Relaxed structures from a DFT study of these cases:
- solid Ga(C11H24N3)3 (C11H24N3 has SMILES CCN(CC)C(=NC(C)C)[N-]C(C)C); molecular crystal, 2 formula units per primitive cell, hypothetical packing copied from the In analogue
- gaseous Ga(C11H24N3)3 (C11H24N3 has SMILES CCN(CC)C(=NC(C)C)[N-]C(C)C); 2 formula units per primitive cell, hypothetical packing copied from the In analogue

They can include metastable forms, forms that only their symmetry keeps from distorting, and reference structures, such as a clean host or a free molecule. Many lattices were held, and may come from another functional.

The crystal (Ga(C11H24N3)3), relaxed in rev-vdW-DF2 with the lattice free:
{"group": "C2/c", "cell": {"a": 16.475, "b": 12.412, "c": 19.163, "beta": 98.46}, "sites": [["C", "4e", 0, 0.0156, 0.75], ["C", "8f", 0.0356, 0.3297, 0.4878], ["C", "8f", 0.0484, 0.2918, 0.3635], ["C", "8f", 0.0552, 0.0574, 0.0865], ["C", "8f", 0.0768, 0.1891, 0.7594], ["C", "8f", 0.0771, 0.2382, 0.5334], ["C", "8f", 0.0867, 0.38, 0.1587], ["C", "8f", 0.087, 0.002, 0.1566], ["C", "8f", 0.0889, 0.2578, 0.8264], ["C", "8f", 0.1066, 0.4547, 0.2227], ["C", "8f", 0.1491, 0.4787, 0.9596], ["C", "8f", 0.1541, 0.4041, 0.436], ["C", "8f", 0.1662, 0.0592, 0.3792], ["C", "8f", 0.1662, 0.3299, 0.1406], ["C", "8f", 0.1731, 0.1809, 0.3678], ["C", "8f", 0.1806, 0.0133, 0.171], ["C", "8f", 0.2438, 0.2039, 0.3261], ["Ga", "4e", 0, 0.189, 0.25], ["H", "8f", 0.0086, 0.0346, 0.4324], ["H", "8f", 0.0293, 0.3095, 0.0292], ["H", "8f", 0.0362, 0.4043, 0.5194], ["H", "8f", 0.0409, 0.3199, 0.8257], ["H", "8f", 0.0482, 0.2284, 0.5814], ["H", "8f", 0.0518, 0.4997, 0.2323], ["H", "8f", 0.0583, 0.1454, 0.0933], ["H", "8f", 0.0586, 0.4303, 0.1137], ["H", "8f", 0.0712, 0.1615, 0.5043], ["H", "8f", 0.0719, 0.0845, 0.6502], ["H", "8f", 0.0811, 0.2414, 0.7133], ["H", "8f", 0.0886, 0.2073, 0.8737], ["H", "8f", 0.0926, 0.0342, 0.0456], ["H", "8f", 0.1049, 0.4335, 0.9219], ["H", "8f", 0.1182, 0.0404, 0.4116], ["H", "8f", 0.1274, 0.131, 0.7621], ["H", "8f", 0.1287, 0.407, 0.2701], ["H", "8f", 0.1301, 0.4723, 0.0122], ["H", "8f", 0.1428, 0.254, 0.5502], ["H", "8f", 0.1484, 0.2999, 0.8311], ["H", "8f", 0.1509, 0.0178, 0.3282], ["H", "8f", 0.1543, 0.4866, 0.714], ["H", "8f", 0.1548, 0.2784, 0.0933], ["H", "8f", 0.1779, 0.4012, 0.3854], ["H", "8f", 0.1878, 0.2176, 0.4207], ["H", "8f", 0.1946, 0.2798, 0.185], ["H", "8f", 0.1982, 0.0989, 0.1715], ["H", "8f", 0.1987, 0.3336, 0.6485], ["H", "8f", 0.1992, 0.3607, 0.475], ["H", "8f", 0.2072, 0.0222, 0.7219], ["H", "8f", 0.2082, 0.0268, 0.6289], ["H", "8f", 0.2097, 0.4399, 0.9626], ["H", "8f", 0.2106, 0.3926, 0.1312], ["H", "8f", 0.2249, 0.0275, 0.4066], ["H", "8f", 0.229, 0.1699, 0.2728], ["H", "8f", 0.2455, 0.2091, 0.6788], ["N", "4e", 0, 0.1282, 0.75], ["N", "8f", 0.0285, 0.2959, 0.1708], ["N", "8f", 0.0482, 0.0445, 0.2148], ["N", "8f", 0.0739, 0.3516, 0.4251], ["N", "8f", 0.0968, 0.2273, 0.3316]]}

A free molecule (33 C, 1 Ga, 72 H and 9 N atoms), relaxed in rev-vdW-DF2:
115
pbc="F F F"
H -3.116 1.999 5.331
H -4.184 0.803 4.561
H -3.268 1.954 3.552
H -3.219 -3.648 4.296
H -2.275 -2.484 5.254
H -1.563 -3.212 3.79
H -3.59 4.732 -2.616
H -2.112 5.517 -2.012
H -2.873 4.211 -1.066
H 2.025 4.846 -3.812
H 0.517 4.249 -4.542
H 1.68 3.094 -3.837
H 4.547 -4.483 1.161
H 3.522 -5.15 -0.13
H 2.779 -4.235 1.208
H 3.353 -3.447 -4.359
H 4.532 -2.935 -3.13
H 3.245 -1.813 -3.647
H -3.8 -2.195 0.279
H -3.482 -1.255 -1.197
H -5.028 -1.053 -0.332
H -3.245 2.105 0.526
H -4.625 1.383 -0.342
H -2.973 1.282 -1.029
H 2.303 0.948 2.988
H 2.186 0.314 4.65
H 0.96 1.456 4.037
H 1.174 -2.644 2.621
H 2.406 -1.96 3.713
H 2.336 -1.448 1.997
H 2.226 3.776 0.358
H 1.881 2.861 1.845
H 1.495 4.6 1.762
H -1.886 3.046 1.551
H -0.786 4.048 2.532
H -0.567 2.271 2.462
H -2.173 -1.079 -3.041
H -2.197 -0.303 -4.645
H -2.927 0.519 -3.241
H 1.374 0.086 -3.653
H 0.238 -0.694 -4.783
H 0.409 -1.308 -3.108
H -1.335 -4.6 0.69
H -0.158 -3.577 1.554
H -1.635 -2.844 0.883
H -0.648 -3.365 -2.756
H -1.986 -2.889 -1.685
H -1.487 -4.597 -1.775
H 4.101 1.823 -1.81
H 2.74 0.985 -2.6
H 2.429 2.047 -1.205
H 4.19 -0.19 1.322
H 3.456 1.413 1.09
H 5.03 1.041 0.341
H -1.112 0.931 4.284
H -1.964 -0.211 5.328
H -3.259 -2.069 2.357
H -4.027 -1.347 3.776
H -2.37 2.564 -2.874
H -1.636 3.825 -3.87
H 1.291 4.044 -1.561
H 0.156 5.233 -2.209
H 3.948 -2.154 0.476
H 4.74 -3.018 -0.846
H 1.501 -3.317 -2.683
H 2.731 -4.482 -2.178
H -3.844 -0.022 1.597
H 0.126 -0.945 4.052
H -0.271 4.153 0.069
H -0.647 1.468 -3.841
H 0.689 -4.044 -0.703
H 3.947 -0.609 -1.173
C -1.38 -0.359 2.097
C -0.341 2.086 -1.4
C 1.721 -1.727 -0.697
N -2.141 -0.557 3.254
N -0.529 3.238 -2.173
N 2.67 -2.681 -1.081
N -1.903 -0.317 0.864
N -0.051 -0.191 2.105
N 0.122 2.106 -0.143
N -0.604 0.848 -1.84
N 0.404 -1.969 -0.655
N 2.033 -0.477 -0.331
C -3.224 1.333 4.46
C -2.494 -2.821 4.229
C -2.641 4.554 -2.085
C 1.229 4.091 -3.717
C 3.655 -4.29 0.544
C 3.475 -2.867 -3.43
C -3.946 -1.215 -0.2
C -3.557 1.257 -0.098
C 1.601 0.605 3.762
C 1.732 -1.731 2.871
C 1.509 3.66 1.186
C -0.844 3.161 1.88
C -2.088 -0.116 -3.565
C 0.393 -0.403 -3.731
C -0.861 -3.605 0.71
C -1.119 -3.559 -1.78
C 3.136 1.321 -1.631
C 4.042 0.624 0.596
C -2.044 0.359 4.383
C -3.056 -1.686 3.367
C -1.805 3.504 -2.825
C 0.545 4.207 -2.35
C 3.818 -2.98 -0.235
C 2.541 -3.404 -2.34
C -3.324 -0.077 0.621
C 0.784 -0.584 3.238
C 0.102 3.311 0.683
C -0.73 0.529 -3.26
C -0.146 -3.323 -0.616
C 3.313 0.143 -0.666
Ga 0 0 0
